Relaxed surfaces of Sn2GeNi20B6 (Fm-3m)

Miller indices refer to the conventional cell with roughly a = 10.5 Å. A slab's termination, or an adsorbate's site, needn't be the most stable one. Unless it was free, the lattice is the bulk crystal's, which may come from another functional.

A (111) slab (12 B, 2 Ge, 40 Ni and 4 Sn atoms), relaxed in r2SCAN with the first 23 atoms held:
58
Lattice="7.4387 0 0 -3.7194 6.4421 0 0 0 25.4826" pbc="T T F"
Ni 2.011 1.161 10.874
Ni 5.428 1.161 10.874
Ni 3.719 4.12 10.874
Ni 0 2.851 11.172
Ni -1.25 5.017 11.172
Ni 1.25 5.017 11.172
B 3.719 0.225 11.536
B 2.055 3.108 11.536
B 5.384 3.108 11.536
Sn 0 0 11.695
Ni 3.719 2.147 12.269
Ni 2.469 0.018 13.214
Ni 4.97 0.018 13.214
Ni 1.25 2.129 13.214
Ni 6.188 2.129 13.214
Ge 0 4.295 13.214
Ni 2.501 4.295 13.214
Ni 4.938 4.295 13.214
Ni 0 0 14.158
Sn 3.719 2.147 14.732
B 0 1.922 14.891
B -2.055 5.481 14.891
B 2.055 5.481 14.891
Ge 0 0 6.953
Ni 2.46 0.046 7.273
Ni 4.979 0.046 7.273
Ni 1.27 2.107 7.273
Ni 6.169 2.107 7.273
Ni 2.529 4.289 7.273
Ni 4.91 4.289 7.273
Sn 0 4.295 7.848
Ni 3.719 2.147 8.044
B 2.082 1.202 8.854
B 5.357 1.202 8.854
B 3.719 4.038 8.854
Ni 0 1.419 9.242
Ni -2.49 5.732 9.242
Ni 2.49 5.732 9.242
Ni 3.719 0.047 9.472
Ni 1.9 3.198 9.472
Ni 5.539 3.198 9.472
Ni -1.266 3.564 15.268
Ni 1.266 3.564 15.268
Ni 0 5.757 15.268
Ni 1.705 0.984 15.55
Ni 5.734 0.984 15.55
Ni 3.719 4.473 15.55
Ni 0 1.986 16.945
Ni -2 5.449 16.945
Ni 2 5.449 16.945
Ni 3.719 0.727 17.311
Ni 2.489 2.858 17.311
Ni 4.95 2.858 17.311
B 1.67 0.964 17.565
B 5.769 0.964 17.565
B 3.719 4.514 17.565
Sn 0 4.295 17.747
Ni 0 0 18.26

A (110) slab (18 B, 3 Ge, 60 Ni and 6 Sn atoms), relaxed in r2SCAN:
87
Lattice="7.4387 0 0 0 10.5199 0 0 0 25.1351" pbc="T T F"
Ge 0 0 7.309
Ni 0 4.059 7.285
Ni 0 6.461 7.285
B 1.557 5.26 7.441
B 5.882 5.26 7.441
Ni 1.228 1.878 7.741
Ni 6.211 1.878 7.741
Ni 3.719 5.26 7.745
Ni 1.228 8.642 7.741
Ni 6.211 8.642 7.741
Sn 3.719 2.278 8.379
Sn 3.719 8.242 8.379
Ni 2.409 0 8.887
Ni 5.03 0 8.887
B 0 2.893 8.899
Ni 1.862 4.003 8.912
Ni 5.577 4.003 8.912
Ni 1.862 6.517 8.912
Ni 5.577 6.517 8.912
B 0 7.627 8.899
Ni 3.719 5.26 10.148
Ni 1.237 1.769 10.169
Ni 6.202 1.769 10.169
Ni 1.237 8.751 10.169
Ni 6.202 8.751 10.169
Ni 0 4.059 10.55
B 1.672 5.26 10.53
B 5.766 5.26 10.53
Ni 0 6.461 10.55
Ni 3.719 1.245 10.783
Ni 3.719 9.275 10.783
B 2.04 0 10.857
B 5.398 0 10.857
Ni 0 0 11.339
Ni 2.48 3.479 11.332
Ni 4.959 3.479 11.332
Ni 2.48 7.041 11.332
Ni 4.959 7.041 11.332
Ni 2.045 1.2 12.568
Ni 5.394 1.2 12.568
B 3.719 2.32 12.568
Sn 0 2.611 12.568
Ni 1.213 5.26 12.568
Ge 3.719 5.26 12.568
Ni 6.226 5.26 12.568
Sn 0 7.909 12.568
B 3.719 8.199 12.568
Ni 2.045 9.32 12.568
Ni 5.394 9.32 12.568
Ni 0 0 13.796
Ni 2.48 3.479 13.803
Ni 4.959 3.479 13.803
Ni 2.48 7.041 13.803
Ni 4.959 7.041 13.803
B 2.04 0 14.279
B 5.398 0 14.279
Ni 3.719 1.245 14.352
Ni 3.719 9.275 14.352
Ni 0 4.059 14.585
B 1.672 5.26 14.605
B 5.766 5.26 14.605
Ni 0 6.461 14.585
Ni 1.237 1.769 14.966
Ni 6.202 1.769 14.966
Ni 3.719 5.26 14.987
Ni 1.237 8.751 14.966
Ni 6.202 8.751 14.966
Ni 2.409 0 16.248
Ni 5.03 0 16.248
B 0 2.893 16.236
Ni 1.862 4.003 16.223
Ni 5.577 4.003 16.223
Ni 1.862 6.517 16.223
Ni 5.577 6.517 16.223
B 0 7.627 16.236
Sn 3.719 2.278 16.756
Sn 3.719 8.242 16.756
Ni 1.228 1.878 17.394
Ni 6.211 1.878 17.394
Ni 3.719 5.26 17.39
Ni 1.228 8.642 17.394
Ni 6.211 8.642 17.394
B 1.557 5.26 17.694
B 5.882 5.26 17.694
Ge 0 0 17.826
Ni 0 4.059 17.85
Ni 0 6.461 17.85

A (100) slab (12 B, 2 Ge, 40 Ni and 4 Sn atoms), relaxed in r2SCAN with the first 20 atoms held:
58
Lattice="7.4387 0 0 0 7.4387 0 0 0 24.5239" pbc="T T F"
Ni 3.719 2.011 10.978
Ni 2.011 3.719 10.978
Ni 5.428 3.719 10.978
Ni 3.719 5.428 10.978
Ni 1.25 1.25 11.538
Ni 6.188 1.25 11.538
Ni 1.25 6.188 11.538
Ni 6.188 6.188 11.538
B 3.719 3.719 12.124
Sn 3.719 0 12.4
Sn 0 3.719 12.4
B 0 0 12.676
Ni 2.469 2.469 13.262
Ni 4.97 2.469 13.262
Ni 2.469 4.97 13.262
Ni 4.97 4.97 13.262
Ni 1.708 0 13.822
Ni 5.731 0 13.822
Ni 0 1.708 13.822
Ni 0 5.731 13.822
Sn 3.719 0 7.101
Sn 0 3.719 7.101
B 3.719 3.719 7.753
Ni 1.303 1.303 8.052
Ni 6.136 1.303 8.052
Ni 1.303 6.136 8.052
Ni 6.136 6.136 8.052
Ni 3.719 1.999 8.571
Ni 1.999 3.719 8.571
Ni 5.44 3.719 8.571
Ni 3.719 5.44 8.571
Ge 0 0 9.617
Ni 2.521 0 9.78
Ni 4.918 0 9.78
B 2.047 2.047 9.761
B 5.392 2.047 9.761
Ni 0 2.521 9.78
Ni 0 4.918 9.78
B 2.047 5.392 9.761
B 5.392 5.392 9.761
Ni 3.719 1.18 15.008
Ni 1.18 3.719 15.008
Ge 3.719 3.719 15.025
Ni 6.259 3.719 15.008
Ni 3.719 6.259 15.008
B 1.639 1.639 15.052
B 5.8 1.639 15.052
B 1.639 5.8 15.052
B 5.8 5.8 15.052
Ni 1.785 0 16.28
Ni 5.653 0 16.28
Ni 0 1.785 16.28
Ni 0 5.653 16.28
Ni 2.467 2.467 16.623
Ni 4.972 2.467 16.623
Ni 2.467 4.972 16.623
Ni 4.972 4.972 16.623
B 0 0 16.974

A (311) slab (24 B, 4 Ge, 80 Ni and 8 Sn atoms), relaxed in r2SCAN:
116
Lattice="7.4387 0 0 -3.7194 12.3357 0 0 0 26.2392" pbc="T T F"
Ge 3.719 5.498 7.053
Sn 3.719 9.855 7.288
Ni 0 0.018 7.364
Ni 3.719 3.248 7.473
Ni 2.495 7.46 7.481
Ni 4.944 7.46 7.481
Ni -1.242 11.45 7.459
Ni 1.242 11.45 7.459
B 1.804 3.759 7.627
B 5.634 3.759 7.627
Ni 1.653 1.756 7.836
Ni 5.785 1.756 7.836
B 0 9.928 7.905
Ni 0 7.903 8.098
Ni 0 3.408 8.345
Ni -1.243 5.549 8.351
Ni 1.243 5.549 8.351
B 0 1.314 8.864
Ni -1.728 9.484 8.852
Ni 1.728 9.484 8.852
Sn 3.719 1.081 9.022
B -1.658 7.44 9.228
B 1.658 7.44 9.228
Ni -2.457 11.973 9.444
Ni 2.457 11.973 9.444
Ni 2.474 3.749 9.503
Ni 4.964 3.749 9.503
Ni 3.719 7.882 9.528
Ni 0 11.016 9.641
Ni 0 6.885 10.319
Ni 1.243 1.895 10.461
Ni 6.196 1.895 10.461
Ni 2.485 5.992 10.47
Ni 4.953 5.992 10.47
Ni 3.719 10.09 10.47
Sn 0 4.43 10.675
B -1.669 10.468 10.673
B 1.669 10.468 10.673
B 3.719 4.398 10.981
Ni -1.704 8.452 11.041
Ni 1.704 8.452 11.041
Ni 3.719 2.3 11.254
Ni 2.506 0.005 11.549
Ni 4.932 0.005 11.549
Ge 0 0.018 11.554
Ni 0 9.984 11.789
Ni 2.008 3.872 12.026
Ni 5.431 3.872 12.026
B 0 7.95 12.065
Sn 3.719 7.843 12.327
B 2.059 1.865 12.403
B 5.38 1.865 12.403
Ni 0 2.268 12.605
Ni -1.253 6.332 12.556
Ni 1.253 6.332 12.556
Ni -2.467 10.461 12.61
Ni 2.467 10.461 12.61
Ni 3.719 5.415 12.763
Ni 3.719 1.314 13.476
Ni 0 4.46 13.634
Ni -1.252 8.603 13.629
Ni 1.252 8.603 13.629
Ni 1.253 0.396 13.683
Ni 6.186 0.396 13.683
B 2.059 4.863 13.836
B 5.38 4.863 13.836
Sn 0 11.221 13.913
Ni 2.008 2.856 14.213
Ni 5.431 2.856 14.213
B 3.719 11.115 14.174
Ni 3.719 9.08 14.45
Ge 0 6.71 14.685
Ni 2.506 6.723 14.691
Ni 4.932 6.723 14.69
Ni 3.719 4.429 14.985
Ni -2.015 10.613 15.199
Ni 2.015 10.613 15.199
B 3.719 2.331 15.259
Sn 0 2.299 15.564
B -2.05 8.596 15.567
B 2.051 8.596 15.567
Ni 2.486 0.736 15.769
Ni 4.953 0.737 15.769
Ni -1.243 4.833 15.778
Ni 1.243 4.833 15.778
Ni 0 8.974 15.769
Ni 3.719 12.179 15.921
Ni 3.72 8.048 16.598
Ni 2.475 2.98 16.736
Ni 4.964 2.98 16.736
Ni 0 11.183 16.711
Ni -1.262 7.092 16.795
Ni 1.263 7.091 16.795
B -2.061 11.624 17.011
B 2.061 11.624 17.011
Sn 3.72 5.648 17.217
B 0 5.414 17.376
Ni -1.991 9.581 17.387
Ni 1.992 9.58 17.387
Ni 1.243 1.179 17.888
Ni 6.196 1.179 17.889
Ni 0 3.321 17.894
Ni 3.719 11.161 18.141
B 3.72 9.136 18.334
Ni 1.653 4.973 18.403
Ni 5.786 4.973 18.403
B 1.805 2.97 18.612
B 5.634 2.97 18.612
Ni 3.719 3.48 18.766
Ni 2.477 7.614 18.78
Ni 4.962 7.615 18.78
Ni -1.224 11.604 18.758
Ni 1.224 11.604 18.758
Ni 0 6.71 18.876
Sn 0 9.209 18.952
Ge 3.72 1.23 19.186
